Relaxed surfaces of Sr8Ti7O24 (Aea2)

Miller indices refer to the conventional cell with roughly a = 5.6 Å, b = 61.7 Å, c = 5.5 Å. A slab's termination, or an adsorbate's site, needn't be the most stable one. Unless it was free, the lattice is the bulk crystal's, which may come from another functional.

A (171) slab (144 O, 48 Sr and 42 Ti atoms), relaxed in r2SCAN+U with the first 89 atoms held:
234
Lattice="7.8414 0 0 -1.9938 33.7475 0 0 0 26.213" pbc="T T F"
O 2.107 20.765 11.148
O 3.968 1.815 11.197
O 0.057 2.052 11.243
O 1.897 12.143 11.349
Sr 0.015 16.436 11.282
Sr 3.933 16.437 11.28
O 0.006 5.126 11.355
O 3.951 31.205 11.377
Ti 1.949 31.287 11.466
Ti 5.869 31.288 11.465
O 0.032 31.407 11.486
Sr -0.008 7.623 11.638
O 6.052 12.048 11.562
O 5.921 26.848 11.591
Sr 3.955 7.606 11.676
O 1.982 27.049 11.68
O 0.038 22.489 11.8
Ti 1.966 22.576 11.872
Ti 5.886 22.576 11.872
O 3.959 22.688 11.888
O 1.992 18.131 12.002
Sr 1.957 3.794 12.079
Sr 5.92 3.777 12.118
O 5.93 18.332 12.092
O 5.799 33.137 12.11
O 3.972 13.763 12.216
Ti 1.967 13.86 12.291
Ti 5.889 13.859 12.292
O 0.049 13.98 12.294
O 2.112 33.042 12.323
O 5.933 9.41 12.373
O 2.003 9.603 12.518
O 1.889 24.415 12.535
Sr 0.005 28.718 12.457
Sr 3.924 28.719 12.455
O 6.028 24.326 12.733
O 5.819 15.699 12.943
Sr 0.016 20.002 12.863
Sr 3.939 20.001 12.864
O 2.005 1.021 12.981
Ti 0.012 1.082 13.055
Ti 3.931 1.083 13.053
O 5.98 1.24 13.068
O 5.162 5.971 13.081
O 2.121 15.609 13.146
O 1.923 7.031 13.192
O 2.001 30.406 13.173
Sr 0.018 11.262 13.28
Sr 3.934 11.263 13.276
O 5.904 30.616 13.264
O 3.959 26.053 13.376
O 6.219 6.878 13.535
Ti 1.964 26.136 13.459
Ti 5.884 26.137 13.458
O 0.039 26.247 13.482
O 3.888 3.035 13.56
O 5.921 21.693 13.588
O 1.971 5.676 13.746
O 2 21.892 13.677
O 0.048 17.329 13.804
O 0.343 2.883 13.902
Ti 1.974 17.42 13.871
Ti 5.894 17.421 13.87
O 3.969 17.537 13.877
O 2.002 12.972 13.995
O 5.94 13.181 14.09
O 5.809 27.978 14.116
Sr -0.006 32.293 14.053
Sr 3.919 32.292 14.057
O 4.015 8.598 14.198
O 7.127 3.827 14.273
Ti 1.965 8.714 14.304
Ti 5.888 8.714 14.306
O 0.04 8.809 14.302
O 2.111 27.887 14.319
Sr 0.018 23.563 14.449
Sr 3.937 23.563 14.448
O 1.899 19.259 14.532
O 6.037 19.171 14.73
O 0.057 0.22 14.779
O 3.987 0.458 14.825
O 3.936 3.531 14.937
O 5.827 10.548 14.931
Sr 0.022 14.843 14.862
Sr 3.945 14.842 14.864
O 0.04 29.611 14.959
Ti 1.957 29.693 15.047
Ti 5.879 29.693 15.048
O 3.962 29.813 15.068
O 5.117 16.064 7.272
O 0.117 32.709 7.502
O 4.035 32.793 7.555
O 4.057 6.732 7.658
Sr 4.129 18.243 7.827
O 0.057 23.904 7.942
Ti 1.98 33.069 7.927
O 2.886 14.246 7.95
O 3.966 23.891 7.958
Ti -1.907 33.053 7.956
Sr -0.068 9.812 8.217
O 1.998 28.768 8.181
O 5.894 28.815 8.217
Sr 3.707 9.02 8.329
O 3.976 1.017 8.438
O 0.041 15.077 8.362
Ti 1.978 24.232 8.384
Ti 5.899 24.262 8.363
Sr 5.929 5.797 8.469
O 1.231 7.828 8.644
Ti 6.105 15.659 8.616
O 5.792 19.922 8.567
O 2.188 19.975 8.586
O 0.246 0.934 8.665
Ti 1.857 15.385 8.723
Sr 2.31 5.692 8.755
O 1.995 10.808 8.874
Sr 0.021 30.091 8.853
Sr 3.943 30.099 8.9
O 5.934 11.174 8.951
O 5.883 25.881 8.975
O 2.324 17.139 9.14
O 2.006 25.814 9.123
O 6.029 2.678 9.278
Sr 0.052 21.396 9.277
O 2.143 2.932 9.355
O 5.921 8.601 9.434
Sr 3.974 21.515 9.412
O -1.878 32.102 9.424
O 2.013 32.281 9.498
Ti 3.94 2.567 9.559
Ti 0.001 2.657 9.589
Sr 3.883 12.763 9.589
O 5.986 17.178 9.589
Ti 1.969 27.802 9.681
Ti 5.906 27.793 9.684
Sr -0.085 12.892 9.821
O 1.987 23.189 9.823
O 4.421 4.451 9.91
O 0.077 4.627 9.926
O 2.009 7.999 9.913
O 5.931 23.333 9.878
O 0.028 27.733 9.861
O 3.948 27.807 9.927
O 5.721 14.454 10.062
O 5.897 7.323 10.178
Ti 2.035 19.044 10.17
Ti 5.969 19.082 10.244
O 3.999 18.919 10.301
O 0.088 19.059 10.279
O 1.923 14.721 10.445
O 0.052 10.162 10.617
O 1.902 29.657 10.55
Sr 1.975 0.039 10.658
Sr 5.911 0.047 10.655
O 3.934 10.209 10.662
Ti 5.86 10.352 10.732
O 5.995 29.584 10.677
O 3.506 5.204 10.764
Ti 1.939 10.386 10.758
O 5.88 20.866 11.012
Sr 0.016 25.352 10.996
Sr 3.927 25.365 10.978
O 2.147 10.361 15.091
O 2.004 25.139 15.125
O 5.892 25.332 15.209
Sr 0.05 6.033 15.277
Sr 3.896 5.961 15.263
O 3.957 20.928 15.414
O 0.037 21.08 15.418
O 5.829 16.457 15.532
Ti 1.977 20.893 15.508
Ti 5.924 20.889 15.517
O 1.904 31.589 15.506
O 2.119 16.683 15.631
O -1.828 31.494 15.709
O 0.069 12.057 15.78
O 3.98 12.351 15.782
Sr 1.95 2.064 15.908
O 2.08 7.66 15.9
Sr 5.941 2.182 15.963
O 5.759 7.809 16.009
Ti 5.983 12.204 16.031
Ti 1.997 12.257 16.003
O 5.881 22.752 16.294
O 2.025 22.703 16.413
Sr 0.022 27.376 16.382
Sr 3.932 27.406 16.383
O 3.911 33.196 16.495
O 2 14.036 16.587
O 0.084 33.345 16.578
O 5.871 5.072 16.753
O 5.953 13.944 16.803
Sr 3.942 18.378 16.816
O 5.921 29.014 16.787
O 1.979 29.144 16.8
Ti 1.957 33.05 16.767
Ti -1.947 33.348 16.85
O 1.921 5.113 16.871
Sr 0.031 18.415 16.927
Ti 1.995 24.72 16.92
Sr 3.998 9.671 17.003
Ti 5.895 24.755 16.952
O 0.015 1.387 17.162
O 1.97 20.238 17.235
O 0.033 24.36 17.172
O 3.946 24.367 17.223
O 0.043 15.853 17.252
Ti 1.975 15.936 17.329
Ti 5.944 15.888 17.304
O 5.945 20.34 17.291
Sr 0.173 10.002 17.426
O 3.838 2.26 17.541
O 3.959 15.563 17.541
Sr -0.084 30.829 17.521
Sr 4.04 30.832 17.535
O 5.8 11.312 17.598
O 2.193 11.491 17.625
O 1.985 26.322 17.575
O 3.012 5.667 17.675
Ti 5.994 6.954 17.728
Ti 1.823 7.163 17.704
O -0.027 7.277 17.735
Sr 3.964 21.938 17.677
Sr 0.026 21.97 17.679
O 5.914 26.29 17.723
O 4.39 1.103 17.827
Sr 3.987 13.152 18.145
O 5.873 17.474 18.069
O 5.903 5.068 18.169
O 2.036 17.452 18.197
O 1.977 32.001 18.163
O 5.902 32.239 18.259
O 2.182 8.679 18.42
O 5.115 8.087 18.629

A (171) slab (144 O, 48 Sr and 42 Ti atoms), relaxed in r2SCAN+U with the first 89 atoms held:
234
Lattice="7.8414 0 0 -1.9938 33.7475 0 0 0 26.213" pbc="T T F"
O 2.107 20.765 11.148
O 3.968 1.815 11.197
O 0.057 2.052 11.243
O 1.897 12.143 11.349
Sr 0.015 16.436 11.282
Sr 3.933 16.437 11.28
O 0.006 5.126 11.355
O 3.951 31.205 11.377
Ti 1.949 31.287 11.466
Ti 5.869 31.288 11.465
O 0.032 31.407 11.486
Sr -0.008 7.623 11.638
O 6.052 12.048 11.562
O 5.921 26.848 11.591
Sr 3.955 7.606 11.676
O 1.982 27.049 11.68
O 0.038 22.489 11.8
Ti 1.966 22.576 11.872
Ti 5.886 22.576 11.872
O 3.959 22.688 11.888
O 1.992 18.131 12.002
Sr 1.957 3.794 12.079
Sr 5.92 3.777 12.118
O 5.93 18.332 12.092
O 5.799 33.137 12.11
O 3.972 13.763 12.216
Ti 1.967 13.86 12.291
Ti 5.889 13.859 12.292
O 0.049 13.98 12.294
O 2.112 33.042 12.323
O 5.933 9.41 12.373
O 2.003 9.603 12.518
O 1.889 24.415 12.535
Sr 0.005 28.718 12.457
Sr 3.924 28.719 12.455
O 6.028 24.326 12.733
O 5.819 15.699 12.943
Sr 0.016 20.002 12.863
Sr 3.939 20.001 12.864
O 2.005 1.021 12.981
Ti 0.012 1.082 13.055
Ti 3.931 1.083 13.053
O 5.98 1.24 13.068
O 5.162 5.971 13.081
O 2.121 15.609 13.146
O 1.923 7.031 13.192
O 2.001 30.406 13.173
Sr 0.018 11.262 13.28
Sr 3.934 11.263 13.276
O 5.904 30.616 13.264
O 3.959 26.053 13.376
O 6.219 6.878 13.535
Ti 1.964 26.136 13.459
Ti 5.884 26.137 13.458
O 0.039 26.247 13.482
O 3.888 3.035 13.56
O 5.921 21.693 13.588
O 1.971 5.676 13.746
O 2 21.892 13.677
O 0.048 17.329 13.804
O 0.343 2.883 13.902
Ti 1.974 17.42 13.871
Ti 5.894 17.421 13.87
O 3.969 17.537 13.877
O 2.002 12.972 13.995
O 5.94 13.181 14.09
O 5.809 27.978 14.116
Sr -0.006 32.293 14.053
Sr 3.919 32.292 14.057
O 4.015 8.598 14.198
O 7.127 3.827 14.273
Ti 1.965 8.714 14.304
Ti 5.888 8.714 14.306
O 0.04 8.809 14.302
O 2.111 27.887 14.319
Sr 0.018 23.563 14.449
Sr 3.937 23.563 14.448
O 1.899 19.259 14.532
O 6.037 19.171 14.73
O 0.057 0.22 14.779
O 3.987 0.458 14.825
O 3.936 3.531 14.937
O 5.827 10.548 14.931
Sr 0.022 14.843 14.862
Sr 3.945 14.842 14.864
O 0.04 29.611 14.959
Ti 1.957 29.693 15.047
Ti 5.879 29.693 15.048
O 3.962 29.813 15.068
O 5.112 16.061 7.277
O 0.116 32.707 7.502
O 4.034 32.792 7.555
O 4.055 6.733 7.659
Sr 4.128 18.244 7.827
O 2.882 14.241 7.949
O 0.059 23.904 7.942
Ti 1.98 33.068 7.927
O 3.968 23.891 7.958
Ti -1.907 33.052 7.957
Sr -0.068 9.813 8.216
O 1.998 28.769 8.181
O 5.894 28.816 8.217
Sr 3.706 9.019 8.329
O 3.974 1.015 8.439
O 0.04 15.077 8.362
Ti 1.976 24.232 8.384
Ti 5.897 24.262 8.363
Sr 5.928 5.797 8.47
Ti 6.104 15.658 8.618
O 5.792 19.922 8.567
O 2.188 19.975 8.586
O 0.246 0.933 8.665
O 1.229 7.83 8.65
Ti 1.857 15.384 8.722
Sr 2.309 5.693 8.757
O 1.995 10.808 8.874
Sr 0.021 30.091 8.853
Sr 3.943 30.099 8.9
O 5.935 11.176 8.951
O 5.883 25.881 8.975
O 2.325 17.138 9.139
O 2.006 25.815 9.124
O 6.028 2.675 9.279
Sr 0.052 21.396 9.276
O 2.143 2.931 9.355
O 5.921 8.603 9.432
Sr 3.974 21.515 9.412
O -1.879 32.101 9.424
O 2.012 32.279 9.498
Ti 3.94 2.567 9.559
Ti 0 2.657 9.589
Sr 3.883 12.763 9.589
O 5.986 17.178 9.59
Ti 1.969 27.802 9.681
Ti 5.907 27.793 9.684
Sr -0.084 12.891 9.821
O 1.987 23.189 9.823
O 4.419 4.452 9.909
O 0.075 4.627 9.926
O 2.011 8.002 9.916
O 5.931 23.333 9.878
O 0.028 27.732 9.861
O 3.948 27.807 9.926
O 5.721 14.454 10.063
O 5.896 7.325 10.177
Ti 2.034 19.044 10.171
Ti 5.968 19.082 10.244
O 3.999 18.919 10.301
O 0.088 19.059 10.279
O 1.924 14.722 10.445
O 0.052 10.161 10.617
O 1.902 29.656 10.551
Sr 1.975 0.039 10.659
Sr 5.91 0.048 10.656
O 3.934 10.21 10.662
Ti 5.86 10.351 10.732
O 5.995 29.584 10.678
O 3.506 5.205 10.765
Ti 1.938 10.385 10.757
O 5.88 20.866 11.012
Sr 0.016 25.353 10.996
Sr 3.927 25.365 10.977
O 2.146 10.36 15.093
O 2.004 25.139 15.125
O 5.892 25.331 15.209
Sr 0.049 6.032 15.274
Sr 3.895 5.958 15.263
O 3.957 20.929 15.415
O 0.037 21.081 15.419
O 5.829 16.457 15.532
Ti 1.978 20.893 15.508
Ti 5.925 20.89 15.517
O 1.894 31.59 15.51
O 2.119 16.684 15.631
O -1.822 31.494 15.708
O 0.069 12.058 15.78
O 3.98 12.351 15.781
Sr 1.955 2.075 15.927
O 2.08 7.659 15.901
Sr 5.92 2.174 15.967
O 5.763 7.815 16.01
Ti 5.984 12.203 16.031
Ti 1.998 12.257 16.004
O 5.881 22.752 16.294
O 2.025 22.703 16.413
Sr 0.022 27.378 16.382
Sr 3.931 27.407 16.383
O 3.912 33.184 16.486
O 2.001 14.037 16.587
O 0.082 33.351 16.571
O 5.869 5.083 16.739
O 5.953 13.943 16.803
Sr 3.942 18.378 16.816
O 5.921 29.018 16.787
O 1.979 29.145 16.8
Ti 1.968 33.058 16.759
Ti -1.949 33.352 16.84
O 1.908 5.109 16.862
Sr 0.031 18.415 16.926
Ti 1.994 24.72 16.92
Sr 3.998 9.667 17.002
Ti 5.895 24.756 16.952
O 0.007 1.387 17.163
O 1.969 20.238 17.235
O 0.033 24.36 17.173
O 3.947 24.368 17.224
O 0.043 15.853 17.252
Ti 1.975 15.935 17.329
Ti 5.944 15.888 17.304
O 5.945 20.34 17.291
Sr 0.175 9.999 17.419
O 3.959 15.564 17.542
Sr -0.073 30.837 17.513
Sr 4.037 30.837 17.534
O 3.827 2.338 17.584
O 5.8 11.31 17.598
O 2.194 11.492 17.624
O 1.985 26.322 17.575
O 2.993 5.653 17.676
Ti 5.994 6.948 17.725
Ti 1.82 7.164 17.705
O -0.028 7.283 17.741
Sr 3.965 21.939 17.677
Sr 0.027 21.971 17.679
O 5.915 26.292 17.721
O 4.313 1.14 17.819
Sr 3.988 13.15 18.146
O 5.873 17.474 18.069
O 5.909 5.06 18.156
O 2.036 17.451 18.197
O 1.983 32.012 18.158
O 5.904 32.234 18.249
O 2.18 8.68 18.418
O 5.097 8.068 18.625

A (191) slab (192 O, 64 Sr and 56 Ti atoms), relaxed in r2SCAN+U with the first 118 atoms held:
312
Lattice="7.8414 0 0 1.9174 35.5228 0 0 0 29.1268" pbc="T T F"
O 5.882 4.874 12.003
Sr 3.929 10.479 12.103
Sr 7.845 10.481 12.099
O 5.893 26.347 12.103
O 1.888 14.927 12.216
O 7.862 30.512 12.221
O 3.197 2.982 12.341
Ti 1.938 30.585 12.317
Ti 5.86 30.585 12.318
O 6.032 14.817 12.408
O 3.943 30.703 12.35
O 5.886 34.865 12.481
Sr 3.928 19.216 12.569
Sr 7.85 19.215 12.571
O 1.974 35.097 12.551
O 7.926 7.736 12.748
O 5.801 23.64 12.688
Ti 1.958 7.84 12.867
Ti 5.877 7.841 12.865
O 3.951 7.936 12.873
O 2.098 23.532 12.877
O 7.847 2.621 12.972
O 5.913 12.108 12.987
Sr 3.916 27.929 13.045
Sr 7.835 27.931 13.043
O 2.01 12.307 13.102
O 1.869 32.36 13.145
O 3.959 16.462 13.237
Ti 1.963 16.547 13.311
Ti 5.885 16.546 13.312
O 7.88 16.662 13.33
O 6.023 32.244 13.347
Sr 3.955 5.056 13.542
Sr 7.833 5.077 13.505
O 1.991 20.826 13.462
Sr 1.957 1.223 13.558
Sr 5.92 1.202 13.595
O 5.911 21.015 13.57
O 1.897 9.603 13.674
O 7.87 25.185 13.69
Ti 1.954 25.26 13.78
Ti 5.875 25.26 13.781
O 3.95 25.367 13.815
O 6.052 9.487 13.876
O 5.912 29.536 13.927
Sr 3.933 13.882 14.038
Sr 7.856 13.881 14.04
O 1.974 29.736 14.039
O 5.81 18.309 14.155
O 3.923 33.895 14.176
O 2.107 18.201 14.344
Ti 1.929 33.949 14.255
Ti 5.848 33.95 14.254
O 7.897 34.105 14.285
O 5.933 6.781 14.417
Sr 3.929 22.599 14.507
Sr 7.848 22.6 14.506
O 2.003 6.958 14.581
O 1.879 27.025 14.621
O 3.972 11.128 14.7
O 5.162 3.288 14.775
Ti 1.967 11.216 14.784
Ti 5.889 11.215 14.785
O 7.89 11.336 14.799
O 6.022 26.915 14.814
O 1.992 15.495 14.928
O 3.888 0.319 14.955
O 1.923 4.331 14.992
O 5.93 15.685 15.037
Sr 3.905 31.325 14.993
Sr 7.83 31.323 14.997
Ti 1.966 19.931 15.246
Ti 5.886 19.931 15.246
O 7.879 19.851 15.166
O 0.343 0.133 15.28
O 6.219 4.145 15.318
O 3.959 20.04 15.274
O 1.971 2.927 15.406
O 5.921 24.208 15.397
Sr 3.934 8.534 15.502
Sr 7.859 8.531 15.506
O 1.982 24.399 15.506
O 5.819 12.98 15.618
O 3.951 28.565 15.624
O 7.127 1.035 15.744
Ti 1.949 28.638 15.721
Ti 5.869 28.638 15.72
O 2.121 12.87 15.811
O 7.873 28.755 15.753
O 1.974 32.918 15.884
Sr 3.939 17.268 15.974
Sr 7.858 17.269 15.972
O 5.904 33.149 15.954
O 1.889 21.692 16.091
O 4.015 5.789 16.15
Ti 1.965 5.894 16.268
Ti 5.888 5.893 16.27
O 7.881 5.988 16.276
O 6.028 21.585 16.28
O 3.936 0.673 16.375
O 2.002 10.161 16.389
Sr 3.924 25.983 16.446
Sr 7.846 25.982 16.448
O 5.94 10.359 16.505
O 5.799 30.413 16.548
O 7.89 14.515 16.64
Ti 1.974 14.599 16.715
Ti 5.894 14.599 16.714
O 3.969 14.715 16.733
O 2.112 30.297 16.75
Sr 3.922 3.13 16.908
Sr 7.885 3.109 16.945
O 5.921 18.879 16.865
O 2 19.067 16.973
Sr 3.926 34.777 16.998
Sr 7.805 34.798 16.961
O 5.827 7.655 17.077
O 3.959 23.238 17.093
O 3.949 14.889 7.615
O 7.886 14.912 7.613
O 5.912 9.091 7.714
O 7.877 23.837 7.916
O 1.982 11.143 7.989
Sr 7.915 26.614 7.987
O 6.159 30.744 7.984
Ti 1.979 15.193 8.057
Ti 5.897 15.231 8.051
O 3.96 23.574 8.069
O 8.481 32.729 8.212
O 5.653 33.905 8.16
Sr 2.11 0.161 8.349
O 1.982 8.228 8.25
Sr 7.79 35.124 8.287
O 7.701 3.74 8.382
O 1.991 19.712 8.383
O 5.905 19.761 8.438
O 3.676 31.736 8.42
O 1.96 6.887 8.543
Ti 5.893 23.823 8.518
Ti 2.021 23.87 8.487
O 3.695 3.76 8.58
O 5.887 7.984 8.643
O 6.102 27.935 8.637
Sr 4.095 29.266 8.605
O 1.786 28.248 8.729
Ti 5.499 32.185 8.718
O 5.881 16.799 8.8
Sr 3.847 12.404 8.865
Sr 7.953 12.401 8.857
O 2.004 16.709 8.933
O 4.145 1.057 9.146
O 7.807 1.053 9.078
O 7.638 4.916 9.095
Ti 2.122 32.517 9.099
Sr 7.878 20.942 9.218
Sr 3.939 20.975 9.202
O 1.982 25.474 9.162
Ti 1.98 9.884 9.269
O 3.729 4.863 9.434
O 1.984 14.068 9.425
O 5.959 25.327 9.403
Ti 5.899 9.736 9.491
O 3.966 9.93 9.529
O 7.841 9.967 9.545
O 5.923 14.211 9.483
Sr 7.772 29.881 9.583
Ti 1.982 18.554 9.73
Ti 5.901 18.553 9.739
O 5.989 22.678 9.829
O 2.482 34.127 9.843
Sr 5.757 3.55 9.897
O 1.919 22.869 9.92
Sr 1.741 3.563 10.031
O 7.869 18.505 9.963
O 3.947 18.555 9.997
Sr 3.857 7.244 10.094
Sr 7.889 7.208 10.085
O 5.875 11.656 10.162
O 3.951 27.228 10.307
O 7.88 27.081 10.425
Ti 2.023 27.343 10.366
Ti 5.883 27.297 10.358
O 1.756 31.476 10.538
O 2.032 11.528 10.558
O 5.893 31.951 10.556
O 7.839 35.501 10.742
O 2.135 0.51 10.84
Ti 7.835 0.461 10.787
Sr 3.924 15.976 10.753
Sr 7.861 15.975 10.769
Ti 4.018 0.63 10.896
O 1.932 20.254 10.893
O 5.957 20.178 11.025
O 1.988 8.728 11.057
O 5.882 29.019 11.147
O 5.914 8.886 11.192
Sr 3.929 24.606 11.249
O 7.862 13.191 11.287
O 3.968 13.33 11.336
Sr 7.864 24.589 11.255
O 1.198 5.399 11.397
Ti 5.913 13.135 11.436
O 5.827 6.272 11.526
Ti 1.98 13.135 11.469
O 5.907 17.409 11.549
O 2.001 28.828 11.461
O 7.686 2.244 11.554
O 2 17.567 11.636
O 3.949 21.929 11.686
Sr 3.94 33.345 11.75
Sr 7.816 33.254 11.734
O 4.337 2.245 11.789
O 7.868 22.026 11.822
O 2.359 6.094 11.923
Ti 1.98 21.795 11.9
Ti 5.899 21.805 11.903
O 2.037 26.099 11.958
Ti 1.939 23.349 17.191
O 2.147 7.452 17.319
Ti 5.829 23.333 17.257
O 7.854 23.351 17.288
O 1.989 27.697 17.302
Sr 3.933 11.853 17.434
Sr 7.901 11.863 17.437
O 5.886 27.841 17.393
O 1.969 16.335 17.608
Ti 2.014 31.99 17.596
O 7.873 31.952 17.603
Ti 5.919 32.129 17.619
O 1.988 4.622 17.704
O 3.903 32.086 17.665
O 6.035 16.216 17.76
Sr 3.951 20.529 17.826
Sr 7.875 20.495 17.768
O 5.914 4.931 17.869
O 5.861 25.105 17.947
O 7.899 9.202 18.122
O 3.963 9.35 18.145
O 2.042 25.019 18.109
Ti 5.911 9.147 18.217
O 6.009 1.887 18.298
Ti 2.012 9.113 18.259
O 5.877 13.429 18.278
Sr 3.965 29.221 18.273
Sr 7.825 29.218 18.279
O 2.055 13.603 18.382
O 4.003 17.997 18.526
O 5.864 33.681 18.497
O 1.899 33.936 18.486
O 1.86 1.577 18.568
Ti 5.981 17.854 18.716
O 7.937 18.056 18.668
Ti 2.032 17.877 18.758
O 2.03 22.334 18.822
O 5.473 0.623 18.872
O 7.85 26.735 18.967
O 3.937 26.785 19.044
O 5.666 22.585 19.136
Sr 7.741 6.316 19.201
Sr 4.004 6.363 19.206
O 1.97 10.906 19.211
Ti 5.863 26.595 19.247
O 5.966 10.851 19.335
Ti 1.96 26.633 19.259
O 3.922 3.66 19.408
O 7.863 3.66 19.402
O 5.897 19.811 19.377
O 5.927 31.118 19.441
Ti 1.978 3.867 19.489
O 1.984 31.306 19.493
Sr 3.978 15.326 19.63
Ti 5.837 3.792 19.848
O 5.905 8.298 19.848
O 2.379 19.782 19.825
O 2.041 8.408 19.949
Sr 7.849 24.2 19.88
O 2.119 34.205 19.931
Sr 7.578 1.213 20.032
O 2 1.862 20.028
Ti 1.992 12.818 20.032
Ti 5.946 12.787 19.993
O 1.966 28.636 19.954
Sr 3.839 24.173 20.094
O 5.928 28.52 20.114
O 3.968 12.417 20.221
Sr 7.728 33.065 20.194
O 7.89 12.427 20.259
Sr 7.905 15.639 20.282
O 2.226 17.067 20.335
Sr 4.233 32.974 20.34
O 1.969 5.36 20.353
O 5.798 17.153 20.363
Ti 1.849 21.439 20.437
O 5.868 5.396 20.545
Sr 7.895 9.916 20.489
Sr 3.97 9.952 20.496
Ti 6.088 21.231 20.467
O 5.898 25.489 20.59
O 7.869 21.719 20.74
O 1.904 25.632 20.665
Sr 4.095 0.991 20.801
Ti 1.971 30.131 20.843
O 5.924 14.294 20.887
Ti 5.915 30.061 20.892
O 2.014 14.256 21.014
O 5.904 2.492 21.118
Sr 4.1 18.661 21.181
O 3.972 30.394 21.283
O 7.903 30.391 21.292
O 5.997 34.117 21.295
O 2.843 22.407 21.426
O 5.171 20.759 21.825
